Relaxed structures from a DFT study of these cases:
- a Ga dangling bond (backed by three N) with Si in place of the Ga near the interface of Al2SiO5 on GaN(0001)
- a Ga dangling bond (backed by three N) near the interface of Al2SiO5 on GaN(0001)

They can include metastable forms and reference structures, such as a clean host or a free molecule. Learned potentials proposed many of the starting structures, and made any amorphous part.

A periodic cell (Al30Ga74H3N75O76Si16, charge +3, net moment 1 μB), relaxed in r2SCAN:
274
Lattice="11.4785 0 0 -0.4415 11.47 0 0.5053 -0.5656 23.5528" pbc="T T T"
N 7.267 8.589 0.028
N 1.028 10.14 0.048
N 3.608 0.927 0.052
N 0.488 1.668 0.069
N 2.712 3.962 0.108
N 8.091 5.546 0.067
N 10.315 7.844 0.067
N 9.411 10.87 0.084
N 4.97 6.279 0.371
Ga 8.494 0.733 0.491
Ga 5.412 1.472 0.5
Ga 7.584 3.722 0.544
Ga 9.899 6.005 0.625
Ga 3.601 7.593 0.586
Ga 5.907 9.846 0.579
Ga 2.832 10.582 0.624
Ga 2.257 2.188 0.707
Ga 10.708 3.008 0.655
Ga 4.492 4.44 0.673
Ga 1.447 5.303 0.657
Ga 6.781 6.841 0.664
Ga 0.605 8.342 0.675
Ga 8.966 9.084 0.721
Ga -0.306 11.385 0.723
N 8.49 0.694 2.485
N 5.415 1.441 2.491
N 7.611 3.747 2.524
N 5.874 9.88 2.545
N 2.305 2.196 2.634
N 10.706 2.988 2.604
N 4.515 4.487 2.625
N 1.444 5.303 2.609
N 9.838 6.045 2.584
N 6.751 6.816 2.62
N 3.626 7.58 2.575
N 0.574 8.34 2.611
N 8.962 9.103 2.647
N 2.774 10.624 2.579
N -0.328 11.382 2.648
Ga 6.736 0.193 3.173
Ga 3.661 0.934 3.208
Ga 8.926 2.476 3.172
Ga 5.856 3.219 3.182
Ga 2.748 3.995 3.231
Ga 11.156 4.773 3.224
Ga 8.066 5.519 3.201
Ga 4.96 6.293 3.191
Ga 10.287 7.821 3.239
Ga 7.177 8.602 3.225
Ga 4.102 9.357 3.197
Ga 1.019 10.121 3.248
Ga 9.367 10.906 3.222
Ga 0.54 1.707 3.254
Ga 1.89 7.068 3.258
N 6.727 0.189 5.145
N 8.932 2.474 5.138
N 5.843 3.235 5.144
N 3.638 0.94 5.171
N 0.545 1.707 5.207
N 2.744 3.997 5.185
N 11.147 4.771 5.178
N 8.056 5.531 5.168
N 4.954 6.301 5.154
N 1.873 7.073 5.207
N 10.274 7.837 5.207
N 7.166 8.602 5.193
N 4.082 9.361 5.165
N 0.999 10.126 5.205
N 9.373 10.898 5.191
Ga 11.592 -0.074 5.814
Ga 8.483 0.708 5.778
Ga 5.396 1.463 5.784
Ga 2.318 2.216 5.82
Ga 10.693 2.987 5.789
Ga 7.603 3.739 5.773
Ga 4.515 4.515 5.777
Ga 1.435 5.279 5.809
Ga 9.823 6.039 5.783
Ga 6.711 6.8 5.771
Ga 3.649 7.577 5.806
Ga 0.566 8.352 5.833
Ga 8.934 9.109 5.777
Ga 5.832 9.883 5.79
Ga 2.766 10.631 5.826
N 8.489 0.707 7.748
N 5.38 1.469 7.736
N 10.693 2.992 7.748
N 7.599 3.742 7.733
N 4.501 4.524 7.736
N 6.699 6.807 7.747
N 11.577 -0.079 7.8
N 2.305 2.213 7.794
N 1.429 5.288 7.76
N 9.825 6.054 7.754
N 3.636 7.575 7.758
N 0.554 8.369 7.818
N 8.925 9.108 7.807
N 5.822 9.881 7.767
N 2.747 10.623 7.799
Ga 6.707 0.216 8.348
Ga 8.041 5.531 8.315
Ga 10.28 7.821 8.31
Ga 7.118 8.585 8.295
Ga 9.362 10.924 8.319
Ga 3.639 0.935 8.415
Ga 0.527 1.722 8.394
Ga 8.936 2.494 8.377
Ga 5.814 3.258 8.363
Ga 2.749 4.015 8.395
Ga 11.155 4.766 8.369
Ga 4.926 6.287 8.407
Ga 1.887 7.061 8.402
Ga 4.058 9.334 8.435
Ga 0.997 10.155 8.476
N 8.058 5.547 10.242
N 6.707 0.234 10.272
N 8.946 2.474 10.341
N 5.801 3.278 10.309
N 11.138 4.797 10.321
N 1.849 7.08 10.335
N 3.63 0.925 10.387
N 0.476 1.694 10.358
N 2.722 4.024 10.363
N 4.935 6.294 10.368
N 10.152 7.946 10.447
N 7.27 8.617 10.385
N 4.088 9.3 10.389
N 9.282 10.758 10.436
Si 8.893 9.1 10.532
N 0.973 10.184 10.489
Ga 5.389 1.487 10.945
Ga 2.274 2.219 10.889
Ga 7.58 3.779 10.861
Ga 9.784 6.03 10.894
Ga 6.711 6.747 10.915
Ga 5.817 9.935 10.939
Ga 8.404 0.73 10.988
Ga 10.687 3.021 10.99
Ga 4.486 4.52 11.05
Ga 1.418 5.312 10.978
Ga 0.594 8.368 10.99
Ga 11.514 -0.057 11.072
Ga 3.618 7.538 11.139
Ga 2.822 10.61 11.121
O 5.927 10.4 12.639
O 2.209 2.078 12.743
O 7.563 3.815 12.702
O 9.774 5.688 12.72
O 6.84 6.407 12.686
O 8.34 1.051 12.836
O 5.452 1.809 12.8
O 0.955 8.175 12.772
O 11.059 0.353 12.876
O 11.079 3.15 12.88
O 4.143 4.148 12.892
O 1.153 5.457 12.857
O 3.539 7.059 12.894
O 3.256 10.402 12.879
Al 7.109 2.244 13.422
Al 0.59 1.765 13.512
Al 11.123 4.82 13.502
Al 8.174 5.41 13.524
Al 3.851 2.224 13.59
Al 2.119 6.652 13.8
O 8.133 9.972 13.846
Al 9.486 0.113 13.881
Si 6.437 10.041 14.091
Si 0.515 8.817 14.198
Al 6.335 7.015 14.308
Si 4.245 4.747 14.426
O 10.433 8.886 14.365
O 1.291 10.205 14.446
Si 2.837 10.78 14.374
O 3.449 0.88 14.632
O 8.115 7.012 14.622
O 5.895 8.619 14.589
O 5.531 5.572 14.834
O 8.734 4.445 14.868
Al 8.811 8.606 14.866
O 7.147 2.326 15.092
O 4.07 3.233 15.11
O 2.9 5.478 15.055
O 1.095 7.529 15.091
O 6.552 -0.35 15.215
O 0.729 1.658 15.176
O 11.183 5.204 15.267
O 9.676 0.653 15.471
O 3.537 10.257 15.817
Si 9.75 4.701 16.02
O 8.518 9.275 16.387
Al 11.539 6.718 16.461
Al 5.585 -0.367 16.649
Al 1.014 0.78 16.573
Si 6.672 2.399 16.574
Al 3.572 2.356 16.696
O 5.287 1.496 16.82
O 10.072 3.305 16.819
O 1.723 3.465 16.885
Al 2.71 4.997 16.901
O 9.688 6.068 16.94
O 0.715 10.534 16.875
Al 9.458 1.306 17.014
O 6.557 3.873 17.163
O 2.654 0.936 17.266
O 1.439 6.155 17.422
O 11.091 8.132 17.394
Al 2.605 10.599 17.359
O 3.866 6.565 17.473
O 6.741 6.804 17.512
O 7.762 1.631 17.584
Al 11.682 3.208 17.663
O 3.929 3.839 17.712
Si 8.129 9.707 17.847
O 11.29 1.366 17.882
O 6.524 10.179 17.865
Si 0.352 9.388 17.985
O 9.38 -0.303 18.216
Al 8.43 6.725 18.164
Si 5.311 6.883 18.21
O 1.993 9.011 18.168
O 4.159 10.768 18.187
Al 2.452 7.296 18.394
Al 5.484 4.015 18.5
O 8.424 8.414 18.795
O 11.314 4.185 19.05
O 4.898 8.19 19.073
Al 5.314 9.887 19.134
O 11.228 10.171 19.229
Al 10.737 0.136 19.274
O 8.782 5.33 19.278
O 5.39 5.607 19.302
O 9.222 2.597 19.448
Al 7.568 1.899 19.457
Si 9.8 4.15 19.637
O 6.157 2.924 19.677
O 2.235 6.931 20.021
O 7.392 0.317 20.205
O 10.693 0.928 20.91
O 5.466 9.996 20.943
Al 5.612 6.013 21.007
O 1.76 -0.358 21.305
O 1.434 2.582 21.328
O 10.215 3.886 21.263
O 2.422 4.713 21.332
O 9.464 7.239 21.297
O 6.392 7.529 21.27
O 7.715 2.425 21.386
O 0.3 8.641 21.446
O 2.991 9.096 21.362
O 8.127 9.797 21.356
Al 9.47 2.221 21.527
O 4.597 2.421 21.459
O 0.447 6.061 21.491
Si 2.433 6.344 21.503
Si 6.866 10.779 21.458
Si 6.152 2.99 21.589
Al 0.53 4.236 21.61
O 4.109 6.705 21.598
Al 4.637 8.498 21.643
O 6.203 4.607 21.714
Al 8 8.092 21.671
Al 0.838 1 21.759
Al 3.09 3.165 21.81
Si 1.563 9.614 21.82
Si 10.946 7.315 21.865
H 4.064 0.385 22.584
H 8.594 5.021 22.6
H 9.915 10.228 22.617
N 7.217 -0.36 23.241
N 9.492 1.944 23.429
N 2.346 6.534 23.399
N 6.306 2.688 23.473
N 11.722 4.182 23.535
N 4.671 8.77 23.535

A periodic cell (Al30Ga74H3N75O76Si16, charge +4), relaxed in r2SCAN:
274
Lattice="11.4785 0 0 -0.4415 11.47 0 0.5053 -0.5656 23.5528" pbc="T T T"
N 3.613 0.923 0.049
N 7.272 8.582 0.019
N 1.035 10.138 0.039
N 0.49 1.666 0.065
N 2.712 3.957 0.112
N 8.094 5.54 0.065
N 10.323 7.841 0.061
N 9.416 10.866 0.078
N 4.981 6.248 0.344
Ga 8.505 0.73 0.492
Ga 5.416 1.461 0.502
Ga 7.594 3.714 0.542
Ga 3.606 7.587 0.539
Ga 9.905 6.003 0.621
Ga 5.917 9.846 0.57
Ga 2.835 10.58 0.618
Ga 2.256 2.178 0.705
Ga 10.71 3.004 0.652
Ga 4.481 4.42 0.688
Ga 1.444 5.297 0.657
Ga 6.792 6.838 0.654
Ga 0.61 8.345 0.672
Ga 8.974 9.082 0.713
Ga -0.301 11.381 0.717
N 8.499 0.689 2.483
N 5.421 1.435 2.49
N 7.618 3.74 2.522
N 3.65 7.561 2.55
N 5.883 9.877 2.536
N 2.311 2.187 2.631
N 10.711 2.983 2.6
N 4.521 4.486 2.637
N 1.447 5.293 2.606
N 9.843 6.041 2.579
N 6.749 6.809 2.616
N 0.585 8.334 2.605
N 8.97 9.097 2.639
N 2.782 10.614 2.572
N -0.32 11.374 2.641
Ga 6.746 0.19 3.171
Ga 3.667 0.926 3.208
Ga 8.935 2.469 3.173
Ga 5.87 3.207 3.184
Ga 2.741 3.983 3.233
Ga 11.156 4.765 3.224
Ga 8.077 5.509 3.197
Ga 4.97 6.285 3.211
Ga 1.893 7.056 3.245
Ga 10.294 7.816 3.237
Ga 7.188 8.606 3.22
Ga 4.116 9.357 3.185
Ga 1.026 10.116 3.247
Ga 9.375 10.901 3.22
Ga 0.543 1.699 3.253
N 6.732 0.183 5.139
N 8.937 2.47 5.136
N 5.847 3.231 5.14
N 3.644 0.932 5.167
N 0.549 1.702 5.202
N 2.751 3.991 5.181
N 11.153 4.767 5.174
N 8.059 5.528 5.161
N 4.96 6.295 5.159
N 1.885 7.068 5.192
N 10.281 7.832 5.2
N 7.172 8.595 5.183
N 4.089 9.35 5.15
N 1.004 10.121 5.199
N 9.378 10.893 5.186
Ga 11.596 -0.08 5.816
Ga 8.489 0.703 5.779
Ga 5.4 1.455 5.784
Ga 2.321 2.206 5.821
Ga 10.698 2.982 5.79
Ga 7.609 3.734 5.774
Ga 4.52 4.507 5.785
Ga 1.44 5.275 5.807
Ga 9.83 6.036 5.783
Ga 6.72 6.796 5.778
Ga 3.654 7.573 5.812
Ga 0.572 8.348 5.83
Ga 8.942 9.104 5.777
Ga 5.838 9.876 5.787
Ga 2.77 10.624 5.824
N 8.492 0.703 7.746
N 5.384 1.466 7.733
N 10.696 2.989 7.746
N 7.601 3.739 7.729
N 4.504 4.52 7.736
N 9.827 6.051 7.75
N 6.703 6.805 7.747
N 11.58 -0.083 7.798
N 2.308 2.21 7.789
N 1.433 5.286 7.754
N 3.639 7.572 7.757
N 0.558 8.364 7.811
N 8.928 9.104 7.799
N 5.825 9.876 7.761
N 2.752 10.618 7.793
Ga 6.711 0.212 8.349
Ga 8.045 5.527 8.318
Ga 10.282 7.818 8.312
Ga 7.123 8.583 8.3
Ga 9.365 10.92 8.321
Ga 3.642 0.932 8.415
Ga 0.529 1.718 8.394
Ga 8.939 2.49 8.378
Ga 5.818 3.253 8.367
Ga 2.751 4.012 8.397
Ga 11.157 4.763 8.369
Ga 4.929 6.284 8.411
Ga 1.889 7.058 8.405
Ga 4.062 9.332 8.439
Ga 1.001 10.151 8.475
N 8.058 5.545 10.242
N 6.708 0.232 10.272
N 8.947 2.472 10.34
N 5.802 3.274 10.31
N 11.139 4.796 10.318
N 1.85 7.078 10.335
N 3.631 0.925 10.383
N 0.477 1.692 10.357
N 2.723 4.022 10.362
N 4.936 6.292 10.368
N 10.154 7.944 10.443
N 7.271 8.616 10.384
N 4.089 9.299 10.39
N 9.282 10.756 10.434
Si 8.895 9.097 10.538
N 0.974 10.181 10.486
Ga 5.389 1.483 10.949
Ga 2.274 2.217 10.89
Ga 7.581 3.777 10.864
Ga 9.784 6.027 10.896
Ga 6.712 6.745 10.917
Ga 5.818 9.933 10.944
Ga 8.404 0.729 10.991
Ga 10.687 3.02 10.988
Ga 1.418 5.311 10.981
Ga 0.595 8.367 10.993
Ga 11.514 -0.059 11.07
Ga 4.486 4.518 11.051
Ga 3.619 7.536 11.14
Ga 2.821 10.611 11.12
O 5.924 10.401 12.643
O 2.206 2.078 12.745
O 7.558 3.814 12.705
O 9.77 5.686 12.721
O 6.837 6.409 12.687
O 8.338 1.052 12.839
O 5.448 1.808 12.804
O 0.95 8.177 12.777
O 11.055 0.352 12.874
O 11.077 3.151 12.877
O 4.14 4.149 12.891
O 1.149 5.459 12.857
O 3.536 7.061 12.895
O 3.253 10.43 12.88
Al 7.106 2.245 13.427
Al 0.585 1.764 13.506
Al 11.12 4.821 13.502
Al 8.169 5.412 13.526
Al 3.848 2.23 13.591
Al 2.111 6.659 13.799
Al 9.484 0.111 13.88
O 8.128 9.975 13.856
Si 6.431 10.043 14.096
Si 0.508 8.822 14.202
Al 6.33 7.019 14.309
Si 4.242 4.753 14.424
O 10.427 8.894 14.374
O 1.284 10.212 14.445
Si 2.826 10.794 14.375
O 3.431 0.896 14.647
O 8.11 7.014 14.624
O 5.889 8.622 14.596
O 5.527 5.576 14.837
O 8.722 4.444 14.872
Al 8.804 8.607 14.874
O 7.144 2.324 15.099
O 4.069 3.241 15.112
O 2.894 5.482 15.053
O 1.087 7.533 15.095
O 6.547 -0.347 15.222
O 0.699 1.649 15.176
O 11.175 5.202 15.269
O 9.674 0.65 15.476
O 3.527 10.265 15.814
Si 9.74 4.7 16.02
O 8.505 9.268 16.4
Al 11.53 6.717 16.459
Al 5.565 -0.361 16.643
Al 0.998 0.774 16.577
Si 6.66 2.402 16.578
Al 3.556 2.351 16.686
O 5.277 1.499 16.828
O 10.06 3.304 16.823
O 1.711 3.457 16.867
Al 2.697 4.992 16.888
O 9.68 6.066 16.943
O 0.698 10.528 16.875
Al 9.45 1.311 17.018
O 6.542 3.873 17.175
O 2.638 0.933 17.267
O 1.432 6.149 17.421
O 11.08 8.123 17.405
Al 2.588 10.596 17.355
O 3.862 6.57 17.471
O 6.736 6.808 17.519
O 7.754 1.645 17.599
Al 11.674 3.209 17.66
O 3.907 3.836 17.716
O 11.279 1.369 17.885
Si 8.121 9.711 17.859
O 6.521 10.194 17.887
Si 0.338 9.384 17.989
O 9.372 -0.298 18.219
Al 8.428 6.733 18.163
Si 5.304 6.886 18.209
O 1.982 9.009 18.167
O 4.144 10.763 18.182
Al 2.442 7.295 18.383
Al 5.458 4.021 18.499
O 8.414 8.418 18.811
O 11.315 4.193 19.047
O 4.891 8.182 19.094
Al 5.294 9.879 19.124
O 11.217 10.168 19.234
Al 10.731 0.137 19.277
O 8.778 5.343 19.288
O 5.379 5.609 19.307
Al 7.567 1.94 19.456
O 9.221 2.615 19.467
Si 9.805 4.169 19.642
O 6.152 2.967 19.709
O 2.243 6.938 20.019
O 7.457 0.39 20.273
O 10.692 0.937 20.909
O 5.487 10.025 20.925
Al 5.584 6.043 20.997
O 1.753 -0.352 21.299
O 1.436 2.585 21.329
O 10.225 3.901 21.266
O 2.437 4.712 21.331
O 9.476 7.234 21.293
O 6.393 7.539 21.27
O 3.004 9.132 21.344
O 7.717 2.529 21.417
O 0.316 8.636 21.438
O 8.137 9.8 21.357
Al 9.468 2.233 21.516
O 4.596 2.402 21.473
O 0.47 6.064 21.491
Si 2.417 6.342 21.501
Si 6.887 10.793 21.463
Si 6.135 3 21.608
Al 0.537 4.232 21.607
O 4.094 6.733 21.604
Al 4.64 8.527 21.625
Al 8.011 8.093 21.651
Al 0.833 1.004 21.755
Al 3.09 3.16 21.811
O 6.11 4.635 21.777
Si 1.569 9.624 21.809
Si 10.957 7.317 21.86
H 4.07 0.383 22.581
H 8.605 5.015 22.597
H 9.918 10.229 22.61
N 7.225 -0.363 23.247
N 9.494 1.94 23.423
N 2.347 6.527 23.402
N 6.304 2.688 23.491
N 11.725 4.179 23.532
N 4.679 8.77 23.525

A periodic cell (Al30Ga74H3N75O76Si16, charge +2), relaxed in HSE06:
274
Lattice="11.4785 0 0 -0.4415 11.47 0 0.5053 -0.5656 23.5528" pbc="T T T"
N 3.577 0.929 0.044
N 4.96 6.283 -0.001
N 0.458 1.667 0.077
N 2.688 3.968 0.102
N 8.064 5.557 0.101
N 10.273 7.851 0.088
N 7.228 8.604 0.08
N 0.984 10.141 0.062
N 9.37 10.872 0.102
Ga 8.448 0.729 0.497
Ga 5.376 1.495 0.495
Ga 7.563 3.734 0.548
Ga 3.627 7.537 0.538
Ga 10.675 3.01 0.647
Ga 4.499 4.516 0.584
Ga 1.412 5.304 0.634
Ga 9.865 6.01 0.623
Ga 6.683 6.825 0.641
Ga 5.84 9.838 0.57
Ga 2.807 10.561 0.595
Ga 2.234 2.198 0.694
Ga 0.578 8.336 0.666
Ga 8.929 9.084 0.742
Ga -0.342 11.385 0.727
N 8.46 0.695 2.495
N 5.386 1.451 2.487
N 7.587 3.747 2.527
N 3.605 7.568 2.547
N 5.837 9.886 2.548
N 2.283 2.2 2.624
N 10.678 2.989 2.602
N 4.5 4.504 2.564
N 1.417 5.302 2.595
N 9.814 6.048 2.592
N 6.711 6.816 2.608
N 0.549 8.339 2.609
N 2.747 10.625 2.567
N 8.936 9.106 2.669
N -0.358 11.386 2.654
Ga 6.701 0.196 3.163
Ga 3.634 0.933 3.19
Ga 0.519 1.714 3.241
Ga 8.9 2.478 3.166
Ga 5.821 3.235 3.157
Ga 2.74 4.004 3.189
Ga 11.134 4.774 3.21
Ga 8.034 5.529 3.181
Ga 4.93 6.293 3.168
Ga 1.875 7.067 3.232
Ga 10.265 7.822 3.235
Ga 7.141 8.599 3.205
Ga 4.067 9.345 3.171
Ga 0.996 10.122 3.231
Ga 9.338 10.909 3.223
N 6.704 0.195 5.141
N 8.912 2.478 5.136
N 5.82 3.241 5.129
N 4.932 6.3 5.142
N 3.618 0.942 5.161
N 0.528 1.712 5.199
N 2.731 4.001 5.159
N 11.131 4.772 5.17
N 8.035 5.534 5.158
N 1.856 7.073 5.191
N 10.255 7.84 5.211
N 7.144 8.604 5.189
N 4.059 9.359 5.151
N 0.98 10.129 5.194
N 9.352 10.902 5.198
Ga 11.577 -0.069 5.799
Ga 8.46 0.714 5.768
Ga 5.374 1.471 5.769
Ga 2.303 2.224 5.8
Ga 10.675 2.99 5.777
Ga 7.581 3.743 5.756
Ga 4.496 4.518 5.764
Ga 1.422 5.279 5.786
Ga 9.804 6.037 5.765
Ga 6.689 6.799 5.751
Ga 3.631 7.576 5.787
Ga 0.553 8.353 5.814
Ga 8.912 9.111 5.762
Ga 5.807 9.885 5.769
Ga 2.748 10.633 5.807
N 8.473 0.714 7.74
N 5.366 1.476 7.727
N 10.68 2.994 7.74
N 7.584 3.744 7.723
N 4.488 4.525 7.729
N 1.419 5.286 7.743
N 9.813 6.052 7.74
N 6.685 6.806 7.733
N 3.627 7.575 7.745
N 11.567 -0.071 7.787
N 2.295 2.22 7.783
N 0.547 8.372 7.803
N 8.912 9.113 7.823
N 5.805 9.886 7.752
N 2.736 10.629 7.784
Ga 6.692 0.22 8.332
Ga 8.03 5.533 8.299
Ga 10.275 7.816 8.284
Ga 7.096 8.584 8.271
Ga 9.353 10.94 8.299
Ga 3.626 0.939 8.403
Ga 0.518 1.728 8.381
Ga 8.923 2.5 8.367
Ga 5.802 3.262 8.357
Ga 2.739 4.019 8.389
Ga 11.147 4.768 8.354
Ga 4.915 6.287 8.398
Ga 1.878 7.058 8.382
Ga 4.042 9.336 8.416
Ga 0.987 10.161 8.455
N 8.055 5.548 10.227
N 6.698 0.239 10.258
N 0.473 1.702 10.347
N 8.942 2.478 10.334
N 5.796 3.284 10.309
N 11.134 4.801 10.309
N 1.841 7.076 10.314
N 7.264 8.617 10.348
N 3.625 0.928 10.379
N 2.717 4.029 10.363
N 4.935 6.292 10.364
N 10.145 7.949 10.405
Si 8.889 9.104 10.442
N 4.08 9.297 10.371
N 9.277 10.765 10.413
N 0.966 10.194 10.465
Ga 5.384 1.492 10.94
Ga 2.27 2.222 10.885
Ga 7.579 3.784 10.858
Ga 9.781 6.037 10.874
Ga 6.714 6.75 10.902
Ga 5.813 9.931 10.905
Ga 8.396 0.731 10.973
Ga 10.686 3.027 10.986
Ga 1.409 5.317 10.982
Ga 0.583 8.375 10.952
Ga 11.51 -0.049 11.057
Ga 4.478 4.522 11.057
Ga 3.605 7.534 11.123
Ga 2.817 10.608 11.111
O 5.962 10.358 12.607
O 2.212 2.091 12.737
O 7.575 3.821 12.701
O 9.787 5.705 12.698
O 6.88 6.426 12.674
O 0.962 8.193 12.714
O 8.337 1.054 12.822
O 5.459 1.816 12.796
O 11.072 0.372 12.866
O 11.087 3.162 12.874
O 4.148 4.146 12.916
O 1.157 5.444 12.869
O 3.541 7.037 12.875
O 3.268 10.392 12.864
Al 7.114 2.25 13.427
Al 0.6 1.782 13.521
Al 11.108 4.829 13.52
Al 8.202 5.41 13.522
Al 3.852 2.218 13.598
Al 2.169 6.588 13.821
O 8.175 9.974 13.817
Al 9.498 0.127 13.862
Si 6.481 10.039 14.06
Si 0.551 8.788 14.154
Al 6.364 7.015 14.297
O 10.47 8.83 14.322
O 1.327 10.162 14.45
Si 2.861 10.762 14.367
Si 4.292 4.725 14.456
O 3.441 0.861 14.601
O 8.134 7.001 14.629
O 5.95 8.622 14.58
O 8.87 4.45 14.829
O 5.589 5.554 14.811
Al 8.851 8.596 14.835
O 1.15 7.508 15.039
O 7.165 2.408 15.09
O 4.112 3.212 15.127
O 2.974 5.478 15.111
O 6.59 -0.33 15.156
O 0.77 1.71 15.185
O 11.234 5.243 15.284
O 9.702 0.705 15.43
O 3.592 10.271 15.805
Si 9.809 4.74 16.045
O 8.609 9.324 16.331
Al 0.124 6.75 16.437
Al 1.134 0.888 16.598
Si 6.738 2.427 16.59
Al 5.236 11.062 16.631
O 5.38 1.49 16.814
Al 3.739 2.379 16.76
O 10.122 3.364 16.874
O 0.826 10.633 16.882
Al 9.526 1.29 16.998
O 1.746 3.518 17.013
Al 2.774 5.02 17.004
O 9.711 6.103 16.954
O 6.631 3.875 17.232
O 2.767 0.999 17.29
O 11.178 8.21 17.286
O 1.48 6.198 17.426
Al 2.7 10.639 17.365
O 7.831 1.605 17.544
O 4.037 3.87 17.736
O 3.902 6.587 17.704
O 6.717 6.761 17.736
Al 11.701 3.246 17.755
Si 8.176 9.7 17.79
O 6.565 10.122 17.755
O 11.326 1.386 17.887
Si 0.428 9.443 17.929
O 9.41 -0.296 18.206
Al 8.437 6.709 18.225
O 2.05 9.05 18.154
O 4.254 10.787 18.178
Si 5.33 6.885 18.531
Al 2.44 7.331 18.459
Al 5.584 4.079 18.607
O 8.5 8.43 18.736
O 11.31 4.107 19.207
Al 5.465 10.049 19.212
O 11.272 10.178 19.183
Al 10.778 0.129 19.26
O 8.828 5.307 19.28
O 4.982 8.297 19.264
Al 7.546 1.719 19.409
O 9.159 2.548 19.507
O 6.198 2.803 19.647
O 5.388 5.578 19.561
Si 9.754 4.094 19.699
O 7.116 0.059 19.967
O 2.068 6.969 20.056
O 10.686 0.892 20.904
O 5.348 10.016 21.076
O 1.735 -0.371 21.322
O 1.409 2.573 21.333
O 10.113 3.827 21.325
O 2.316 4.731 21.327
O 9.382 7.298 21.327
O 7.645 1.956 21.364
O 4.602 2.621 21.427
O 6.344 7.491 21.373
O 2.917 9.039 21.392
O 8.031 9.83 21.36
Al 9.427 2.142 21.532
Si 6.231 2.929 21.524
O 6.682 4.472 21.517
Al 5.656 5.87 21.521
O 0.301 6.043 21.501
Si 2.398 6.362 21.505
O 4.04 6.679 21.52
O 0.218 8.658 21.48
Si 6.753 10.787 21.482
Al 0.457 4.239 21.589
Al 4.599 8.437 21.551
Al 7.92 8.122 21.736
Al 0.825 0.994 21.771
Al 3.043 3.212 21.806
Si 1.51 9.595 21.836
Si 10.868 7.323 21.881
H 4.029 0.365 22.578
H 8.532 5.007 22.635
H 9.882 10.221 22.638
N 7.171 -0.349 23.261
N 9.457 1.933 23.438
N 6.306 2.691 23.434
N 2.308 6.529 23.389
N 11.683 4.179 23.536
N 4.622 8.744 23.516
